Relaxed crystal structures

Fe5Co7Si4 (P-43m), relaxed in r2SCAN:
{"group": "P-43m", "cell": {"a": 5.589}, "sites": [["Fe", "1a", 0, 0, 0], ["Co", "1b", 0.5, 0.5, 0.5], ["Co", "3c", 0, 0.5, 0.5], ["Co", "3d", 0.5, 0, 0], ["Fe", "4e", 0.2488, 0.2488, 0.2488], ["Si", "4e", 0.7501, 0.7501, 0.7501]]}

Fe3Co9Si4 (Pm-3m), relaxed in r2SCAN:
{"group": "Pm-3m", "cell": {"a": 5.574}, "sites": [["Co", "1a", 0, 0, 0], ["Fe", "3c", 0, 0.5, 0.5], ["Si", "1b", 0.5, 0.5, 0.5], ["Si", "3d", 0.5, 0, 0], ["Co", "8g", 0.251, 0.251, 0.251]]}

Fe3Co9Si4 (I4/mmm), relaxed in r2SCAN:
{"group": "I4/mmm", "cell": {"a": 5.577, "c": 11.136}, "sites": [["Co", "2a", 0, 0, 0], ["Fe", "2b", 0, 0, 0.5], ["Fe", "4d", 0, 0.5, 0.25], ["Si", "4c", 0, 0.5, 0], ["Si", "4e", 0, 0, 0.2471], ["Co", "16m", 0.2517, 0.2517, 0.1255]]}

Fe3Co9Si3B (I4mm), relaxed in r2SCAN:
{"group": "I4mm", "cell": {"a": 5.497, "c": 11.053}, "sites": [["Co", "2a", 0, 0, 0], ["Fe", "2a", 0, 0, 0.5114], ["Fe", "4b", 0, 0.5, 0.2567], ["Si", "4b", 0, 0.5, 0.0068], ["Si", "2a", 0, 0, 0.7596], ["B", "2a", 0, 0, 0.2556], ["Co", "8c", 0.2438, 0.2438, 0.1345], ["Co", "8c", 0.2417, 0.2417, 0.3789]]}

Fe2Co7Si3 (Immm), relaxed in r2SCAN:
{"group": "Immm", "cell": {"a": 3.934, "b": 11.809, "c": 5.567}, "sites": [["Co", "2a", 0, 0, 0], ["Fe", "4g", 0, 0.3332, 0], ["Si", "2c", 0.5, 0.5, 0], ["Si", "4h", 0, 0.3369, 0.5], ["Co", "4j", 0.5, 0, 0.2532], ["Co", "8l", 0, 0.1679, 0.2517]]}

Fe3Co9Si4 (Cmmm), relaxed in r2SCAN:
{"group": "Cmmm", "cell": {"a": 11.146, "b": 7.883, "c": 3.942}, "sites": [["Co", "2a", 0, 0, 0], ["Fe", "2b", 0.5, 0, 0], ["Fe", "4f", 0.25, 0.25, 0.5], ["Si", "4g", 0.2472, 0, 0], ["Si", "4j", 0, 0.2446, 0.5], ["Co", "8p", 0.1256, 0.2521, 0], ["Co", "4h", 0.1265, 0, 0.5], ["Co", "4h", 0.3754, 0, 0.5]]}

Fe3Co9Si4 (P63/mmc), relaxed in r2SCAN:
{"group": "P6_3/mmc", "cell": {"a": 9.993, "c": 4.008}, "sites": [["Fe", "6h", 0.4246, 0.8492, 0.25], ["Co", "6h", 0.9185, 0.837, 0.25], ["Co", "12j", 0.4166, 0.3254, 0.25], ["Si", "6h", 0.1566, 0.3132, 0.25], ["Si", "2d", "2/3", "1/3", 0.25]]}
